Relaxed structures: Pbca ZnAs(001) on P42/mnm SnO2(101)

2 cells of ZnAs(001) on 3 of SnO2(101), with [100] along [10-1]; the film is strained by +1.2% and −1.2% in the plane and +0.1% along its normal. The learned potential PET-MAD placed the film on the substrate, for up to three pairs of terminations. DFT then relaxed up to 6 Å on each side of the interface, with the rest of the substrate held and the rest of the film rigid, and the same atoms of each slab alone.

The interface (48 As, 84 O, 42 Sn and 48 Zn atoms), relaxed in r2SCAN+rVV10:
222
Lattice="0 5.7317 0 -14.2559 0 0 0 0 53.76" pbc="T T F"
O -13.379 0.989 6.871
O -8.627 0.989 6.871
O -3.876 0.989 6.871
O -12.761 3.851 6.869
O -8.009 3.851 6.869
O -3.257 3.851 6.869
Sn -12.061 2.227 7.743
Sn -7.309 2.227 7.743
Sn -2.557 2.227 7.743
Sn -14.074 5.092 7.744
Sn -9.322 5.092 7.744
Sn -4.57 5.092 7.744
O -10.97 0.513 8.441
O -6.218 0.513 8.441
O -1.466 0.513 8.441
O -10.415 3.379 8.444
O -5.663 3.379 8.444
O -0.911 3.379 8.444
O -12.801 2.027 9.624
O -8.049 2.027 9.624
O -3.297 2.027 9.624
O -13.335 4.892 9.626
O -8.584 4.892 9.626
O -3.832 4.892 9.626
Sn -11.848 0.357 10.35
Sn -7.097 0.357 10.35
Sn -2.345 0.357 10.35
Sn -9.536 3.222 10.351
Sn -4.784 3.222 10.351
Sn -0.032 3.222 10.351
O -10.431 1.568 11.171
O -5.679 1.568 11.171
O -0.927 1.568 11.171
O -10.956 4.433 11.169
O -6.204 4.433 11.169
O -1.452 4.433 11.169
O -12.803 0.232 12.199
O -8.052 0.232 12.199
O -3.299 0.232 12.199
O -13.332 3.098 12.199
O -8.58 3.098 12.199
O -3.828 3.098 12.199
Sn -9.504 1.436 13.011
Sn -4.752 1.436 13.011
Sn 0 1.436 13.011
Sn -11.88 4.302 13.011
Sn -7.128 4.302 13.011
Sn -2.376 4.302 13.011
O -10.956 2.64 13.823
O -6.204 2.64 13.823
O -1.452 2.64 13.823
O -10.427 5.506 13.823
O -5.676 5.506 13.823
O -0.923 5.506 13.823
O -13.332 1.306 14.856
O -8.58 1.306 14.856
O -3.828 1.306 14.856
O -12.803 4.172 14.856
O -8.052 4.172 14.856
O -3.299 4.172 14.856
Sn -11.88 2.51 15.668
Sn -7.128 2.51 15.668
Sn -2.376 2.51 15.668
Sn -9.504 5.376 15.668
Sn -4.752 5.376 15.668
Sn 0 5.376 15.668
O -10.956 0.848 16.48
O -6.204 0.848 16.48
O -1.452 0.848 16.48
O -10.427 3.714 16.48
O -5.676 3.714 16.48
O -0.923 3.714 16.48
O -12.803 2.38 17.513
O -8.052 2.38 17.513
O -3.299 2.38 17.513
O -13.332 5.246 17.513
O -8.58 5.246 17.513
O -3.828 5.246 17.513
Sn -11.88 0.718 18.325
Sn -7.128 0.718 18.325
Sn -2.376 0.718 18.325
Sn -9.504 3.584 18.325
Sn -4.752 3.584 18.325
Sn 0 3.584 18.325
O -10.427 1.922 19.137
O -5.676 1.922 19.137
O -0.923 1.922 19.137
O -10.956 4.788 19.137
O -6.204 4.788 19.137
O -1.452 4.788 19.137
O -8.055 0.564 20.149
O -12.82 0.573 20.177
O -3.259 0.629 20.201
O -13.36 3.437 20.178
O -8.569 3.44 20.157
O -3.803 3.477 20.177
Sn -4.754 1.826 20.95
Sn -7.133 4.625 20.95
Sn -14.243 1.787 21.017
Sn -9.481 1.782 20.954
Sn -11.902 4.616 20.967
Sn -2.344 4.702 21.007
O -10.425 0.104 21.68
O -5.693 0.143 21.662
O -10.914 2.972 21.773
O -6.182 3.011 21.814
O -0.897 0.163 21.909
O -1.421 3.052 21.892
O -8.541 1.601 22.785
O -12.743 4.491 22.823
O -3.362 4.569 22.815
O -13.27 1.711 22.9
O -3.933 1.651 22.857
O -7.962 4.521 22.851
Sn -9.554 5.598 23.462
Sn -4.972 5.704 23.514
Sn -2.514 2.841 23.606
Sn -11.704 2.84 23.68
Sn -7.1 2.791 23.689
Sn -14.138 0.066 23.769
O -6.31 1.123 24.447
O -10.324 4.083 24.44
O -10.659 1.178 24.464
O -1.576 1.313 24.516
O -5.583 4.081 24.471
O -2.272 4.018 25.218
Zn -2.431 0.995 26.198
Zn -9.928 1.583 26.248
Zn -13.468 4.887 26.196
As -8.15 3.344 26.404
Zn -5.911 4.256 26.396
As -12.042 2.753 26.475
As -1.202 3.609 26.631
As -4.485 2.179 26.664
As -9.341 5.163 27.639
As -13.044 0.985 27.831
As -5.741 0.54 27.889
As -2.264 5.128 28.119
Zn -7.942 1.579 28.157
Zn -11.614 4.477 28.167
Zn -1.059 1.651 28.301
Zn -4.328 3.884 28.433
Zn -8.128 4.612 29.814
Zn -4.513 1.215 29.901
Zn -11.604 1.309 29.894
Zn -0.831 4.554 30.027
As -9.36 2.262 30.127
As -12.88 3.609 30.144
As -2.323 2.289 30.257
As -5.918 3.572 30.26
As -8.33 0.712 31.707
As -1.202 0.712 31.707
As -11.898 5.158 31.706
As -4.77 5.158 31.706
Zn -13.239 1.719 31.955
Zn -6.111 1.719 31.955
Zn -9.682 4.151 31.953
Zn -2.555 4.151 31.953
Zn -9.679 1.287 33.706
Zn -2.551 1.287 33.706
Zn -13.236 4.58 33.707
Zn -6.108 4.58 33.707
As -11.896 2.288 33.958
As -4.768 2.288 33.958
As -8.33 3.578 33.953
As -1.202 3.578 33.953
As -12.941 0.702 35.471
As -5.813 0.702 35.471
As -9.379 5.148 35.474
As -2.251 5.148 35.474
Zn -8.028 1.71 35.723
Zn -0.9 1.71 35.723
Zn -11.596 4.139 35.731
Zn -4.468 4.139 35.731
Zn -11.604 1.281 37.47
Zn -4.476 1.281 37.47
Zn -8.03 4.578 37.475
Zn -0.902 4.578 37.475
As -9.381 2.283 37.723
As -2.253 2.283 37.723
As -12.943 3.574 37.73
As -5.815 3.574 37.73
As -8.33 0.712 39.244
As -1.202 0.712 39.244
As -11.898 5.158 39.243
As -4.77 5.158 39.243
Zn -13.239 1.719 39.492
Zn -6.111 1.719 39.492
Zn -9.682 4.151 39.491
Zn -2.555 4.151 39.491
Zn -9.679 1.287 41.244
Zn -2.551 1.287 41.244
Zn -13.236 4.58 41.244
Zn -6.108 4.58 41.244
As -11.896 2.288 41.495
As -4.768 2.288 41.495
As -8.33 3.578 41.491
As -1.202 3.578 41.491
As -12.949 0.689 42.986
As -5.822 0.689 42.986
As -9.383 5.176 42.982
As -2.255 5.176 42.982
Zn -8.011 1.797 43.277
Zn -0.883 1.797 43.277
Zn -11.572 4.072 43.28
Zn -4.444 4.072 43.28
Zn -11.425 0.966 44.922
Zn -4.296 0.966 44.922
Zn -7.863 4.905 44.924
Zn -0.736 4.905 44.924
As -9.421 2.254 45.249
As -2.293 2.254 45.249
As -12.985 3.618 45.252
As -5.857 3.618 45.252
Zn -13.441 1.451 46.334
Zn -6.313 1.451 46.334
Zn -9.876 4.422 46.338
Zn -2.748 4.422 46.338
As -8.488 0.719 46.901
As -1.36 0.719 46.901
As -12.05 5.156 46.898
As -4.922 5.156 46.898

The strained slab of Pbca ZnAs(001) alone (48 As and 48 Zn atoms), relaxed in r2SCAN+rVV10:
96
Lattice="0 5.7317 0 -14.2559 0 0 0 0 33.6" pbc="T T F"
As -12.034 2.289 6.5
As -4.906 2.289 6.5
As -8.47 3.633 6.5
As -1.342 3.633 6.5
Zn -9.846 1.603 7.062
Zn -2.718 1.603 7.062
Zn -13.411 4.318 7.062
Zn -6.283 4.318 7.062
As -12.99 0.763 8.157
As -5.862 0.763 8.157
As -9.425 5.159 8.158
As -2.297 5.159 8.158
Zn -7.841 2.105 8.481
Zn -0.713 2.105 8.481
Zn -11.405 3.817 8.482
Zn -4.278 3.817 8.482
Zn -11.576 1.208 10.102
Zn -4.448 1.208 10.102
Zn -8.014 4.712 10.105
Zn -0.886 4.712 10.105
As -9.401 2.337 10.418
As -2.273 2.337 10.418
As -12.967 3.58 10.418
As -5.839 3.58 10.418
As -8.323 0.737 11.906
As -1.195 0.737 11.906
As -11.891 5.182 11.905
As -4.763 5.182 11.905
Zn -13.232 1.743 12.154
Zn -6.104 1.743 12.154
Zn -9.675 4.175 12.152
Zn -2.548 4.175 12.152
Zn -9.672 1.311 13.905
Zn -2.544 1.311 13.905
Zn -13.229 4.605 13.906
Zn -6.101 4.605 13.906
As -11.889 2.312 14.156
As -4.761 2.312 14.156
As -8.323 3.602 14.152
As -1.195 3.602 14.152
As -12.934 0.727 15.67
As -5.806 0.727 15.67
As -9.372 5.172 15.672
As -2.244 5.172 15.672
Zn -8.021 1.734 15.922
Zn -0.893 1.734 15.922
Zn -11.589 4.164 15.93
Zn -4.461 4.164 15.93
Zn -11.597 1.306 17.668
Zn -4.469 1.306 17.668
Zn -8.023 4.602 17.674
Zn -0.895 4.602 17.674
As -9.374 2.307 17.922
As -2.246 2.307 17.922
As -12.936 3.599 17.929
As -5.808 3.599 17.929
As -8.323 0.737 19.443
As -1.195 0.737 19.443
As -11.891 5.182 19.442
As -4.763 5.182 19.442
Zn -13.232 1.743 19.691
Zn -6.104 1.743 19.691
Zn -9.675 4.175 19.689
Zn -2.548 4.175 19.689
Zn -9.672 1.311 21.442
Zn -2.544 1.311 21.442
Zn -13.229 4.605 21.443
Zn -6.101 4.605 21.443
As -11.889 2.312 21.694
As -4.761 2.312 21.694
As -8.323 3.602 21.689
As -1.195 3.602 21.689
As -12.942 0.714 23.185
As -5.814 0.714 23.185
As -9.376 5.2 23.181
As -2.248 5.2 23.181
Zn -8.004 1.821 23.475
Zn -0.876 1.821 23.475
Zn -11.565 4.097 23.479
Zn -4.437 4.097 23.479
Zn -11.418 0.99 25.121
Zn -4.29 0.99 25.121
Zn -7.856 4.93 25.123
Zn -0.729 4.93 25.123
As -9.414 2.279 25.448
As -2.286 2.279 25.448
As -12.978 3.642 25.451
As -5.85 3.642 25.451
Zn -13.434 1.475 26.533
Zn -6.306 1.475 26.533
Zn -9.869 4.446 26.537
Zn -2.741 4.446 26.537
As -8.481 0.743 27.099
As -1.353 0.743 27.099
As -12.043 5.18 27.097
As -4.915 5.18 27.097
